Relaxed structures: CsLiZnF4

In CsLiZnF4, every Zn atom was replaced by Ca, Co, Cu or Cd. Each began in the structure of CsLiZnF4, and the atoms and the lattice relaxed within its symmetry.

CsLiZnF4 (P4/mmm), unstable to distortion according to a learned potential, relaxed in PBE (Quantum ESPRESSO):
{"group": "P4/mmm", "cell": {"a": 4.108, "c": 7.117}, "sites": [["Cs", "1d", 0.5, 0.5, 0.5], ["F", "2f", 0, 0.5, 0], ["F", "2g", 0, 0, 0.2787], ["Li", "1c", 0.5, 0.5, 0], ["Zn", "1a", 0, 0, 0]]}

CsLiZnF4 (P4/mmm), unstable to distortion according to a learned potential, relaxed in rVV10 (our DFT code):
{"group": "P4/mmm", "cell": {"a": 4.079, "c": 6.916}, "sites": [["Cs", "1d", 0.5, 0.5, 0.5], ["F", "2f", 0, 0.5, 0], ["F", "2g", 0, 0, 0.2866], ["Li", "1c", 0.5, 0.5, 0], ["Zn", "1a", 0, 0, 0]]}

CsLiCaF4 (P4/mmm), unstable to distortion according to a learned potential, relaxed in PBE (Quantum ESPRESSO):
{"group": "P4/mmm", "cell": {"a": 4.363, "c": 7.717}, "sites": [["Ca", "1a", 0, 0, 0], ["Cs", "1d", 0.5, 0.5, 0.5], ["F", "2f", 0, 0.5, 0], ["F", "2g", 0, 0, 0.2869], ["Li", "1c", 0.5, 0.5, 0]]}

CsLiCaF4 (P4/mmm), unstable to distortion according to a learned potential, relaxed in rVV10 (our DFT code):
{"group": "P4/mmm", "cell": {"a": 4.322, "c": 7.454}, "sites": [["Ca", "1a", 0, 0, 0], ["Cs", "1d", 0.5, 0.5, 0.5], ["F", "2f", 0, 0.5, 0], ["F", "2g", 0, 0, 0.2958], ["Li", "1c", 0.5, 0.5, 0]]}

CsLiCoF4 (P4/mmm), spin-polarized, not the ground state, unstable to distortion according to a learned potential, relaxed in rVV10 (our DFT code):
{"group": "P4/mmm", "cell": {"a": 4.061, "c": 6.906}, "sites": [["Co", "1a", 0, 0, 0], ["Cs", "1d", 0.5, 0.5, 0.5], ["F", "2f", 0, 0.5, 0], ["F", "2g", 0, 0, 0.2872], ["Li", "1c", 0.5, 0.5, 0]]}

CsLiCuF4 (P4/mmm), spin-polarized, unstable to distortion according to a learned potential, relaxed in PBE (Quantum ESPRESSO):
{"group": "P4/mmm", "cell": {"a": 4.089, "c": 6.993}, "sites": [["Cs", "1d", 0.5, 0.5, 0.5], ["Cu", "1a", 0, 0, 0], ["F", "2f", 0, 0.5, 0], ["F", "2g", 0, 0, 0.2788], ["Li", "1c", 0.5, 0.5, 0]]}

CsLiCuF4 (P4/mmm), spin-polarized, unstable to distortion according to a learned potential, relaxed in rVV10 (our DFT code):
{"group": "P4/mmm", "cell": {"a": 4.064, "c": 6.795}, "sites": [["Cs", "1d", 0.5, 0.5, 0.5], ["Cu", "1a", 0, 0, 0], ["F", "2f", 0, 0.5, 0], ["F", "2g", 0, 0, 0.2864], ["Li", "1c", 0.5, 0.5, 0]]}

CsLiCdF4 (P4/mmm), unstable to distortion according to a learned potential, relaxed in PBE (Quantum ESPRESSO):
{"group": "P4/mmm", "cell": {"a": 4.402, "c": 7.576}, "sites": [["Cd", "1a", 0, 0, 0], ["Cs", "1d", 0.5, 0.5, 0.5], ["F", "2f", 0, 0.5, 0], ["F", "2g", 0, 0, 0.2901], ["Li", "1c", 0.5, 0.5, 0]]}

CsLiCdF4 (P4/mmm), unstable to distortion according to a learned potential, relaxed in rVV10 (our DFT code):
{"group": "P4/mmm", "cell": {"a": 4.361, "c": 7.309}, "sites": [["Cd", "1a", 0, 0, 0], ["Cs", "1d", 0.5, 0.5, 0.5], ["F", "2f", 0, 0.5, 0], ["F", "2g", 0, 0, 0.2999], ["Li", "1c", 0.5, 0.5, 0]]}

CsLiCdF4 (P4/mmm), held on the lattice of CsLiZnF4, relaxed in PBE (Quantum ESPRESSO):
{"group": "P4/mmm", "cell": {"a": 4.108, "c": 7.117}, "sites": [["Cd", "1a", 0, 0, 0], ["Cs", "1d", 0.5, 0.5, 0.5], ["F", "2f", 0, 0.5, 0], ["F", "2g", 0, 0, 0.3077], ["Li", "1c", 0.5, 0.5, 0]]}

CsLiCdF4 (P4/mmm), held on the lattice of CsLiZnF4, relaxed in rVV10 (our DFT code):
{"group": "P4/mmm", "cell": {"a": 4.078, "c": 6.918}, "sites": [["Cd", "1a", 0, 0, 0], ["Cs", "1d", 0.5, 0.5, 0.5], ["F", "2f", 0, 0.5, 0], ["F", "2g", 0, 0, 0.3142], ["Li", "1c", 0.5, 0.5, 0]]}
